Relaxed crystal structures

Mn2GeO4 (Pnma), relaxed in r2SCAN+U:
{"group": "Pnma", "cell": {"a": 10.704, "b": 6.311, "c": 5.067}, "sites": [["Mn", "4a", 0, 0, 0], ["Mn", "4c", 0.2201, 0.25, 0.489], ["Ge", "4c", 0.4031, 0.25, 0.9341], ["O", "4c", 0.0537, 0.25, 0.7198], ["O", "4c", 0.4064, 0.25, 0.2775], ["O", "8d", 0.1652, 0.5295, 0.2743]]}

Mn2O(AsO4) (C2/c), relaxed in r2SCAN+U:
{"group": "C2/c", "cell": {"a": 8.275, "b": 7.812, "c": 7.15, "beta": 120.85}, "sites": [["Mn", "4a", 0, 0, 0], ["Mn", "4d", 0.25, 0.25, 0.5], ["As", "4e", 0, 0.6268, 0.25], ["O", "4e", 0, 0.0913, 0.25], ["O", "8f", 0.967, 0.2442, 0.9186], ["O", "8f", 0.6921, 0.9965, 0.8747]]}

MnRuO4 (P21/c), relaxed in r2SCAN+U:
{"group": "P2_1/c", "cell": {"a": 5.371, "b": 4.485, "c": 5.374, "beta": 112.75}, "sites": [["Mn", "2a", 0, 0, 0], ["Ru", "2d", 0.5, 0, 0.5], ["O", "4e", 0.1451, 0.2004, 0.3372], ["O", "4e", 0.342, 0.8105, 0.1426]]}

Mn2RhO6 (P42/mnm), relaxed in r2SCAN:
{"group": "P4_2/mnm", "cell": {"a": 4.424, "c": 8.797}, "sites": [["Rh", "2a", 0, 0, 0], ["Mn", "4e", 0, 0, 0.3324], ["O", "4f", 0.3094, 0.3094, 0], ["O", "8j", 0.3006, 0.3006, 0.3263]]}

Mn2PtO6 (P42/mnm), relaxed in r2SCAN:
{"group": "P4_2/mnm", "cell": {"a": 4.439, "c": 8.883}, "sites": [["Pt", "2a", 0, 0, 0], ["Mn", "4e", 0, 0, 0.333], ["O", "4f", 0.3144, 0.3144, 0], ["O", "8j", 0.3018, 0.3018, 0.3252]]}

Mn2CrO6 (P42/mnm), relaxed in r2SCAN:
{"group": "P4_2/mnm", "cell": {"a": 4.39, "c": 8.617}, "sites": [["Cr", "2a", 0, 0, 0], ["Mn", "4e", 0, 0, 0.3322], ["O", "4f", 0.3036, 0.3036, 0], ["O", "8j", 0.3028, 0.3028, 0.3323]]}

Mn2RuO6 (P42/mnm), relaxed in r2SCAN:
{"group": "P4_2/mnm", "cell": {"a": 4.452, "c": 8.791}, "sites": [["Ru", "2a", 0, 0, 0], ["Mn", "4e", 0, 0, 0.333], ["O", "4f", 0.3096, 0.3096, 0], ["O", "8j", 0.3027, 0.3027, 0.3281]]}

Mn2MoO5 (I41/amd), relaxed in r2SCAN+U:
{"group": "I4_1/amd", "origin": 2, "cell": {"a": 5.949, "c": 12.828}, "sites": [["Mn", "8c", 0, 0, 0], ["Mo", "4b", 0, 0.25, 0.375], ["O", "4a", 0, 0.75, 0.125], ["O", "16h", 0, 0.4991, 0.2996]]}
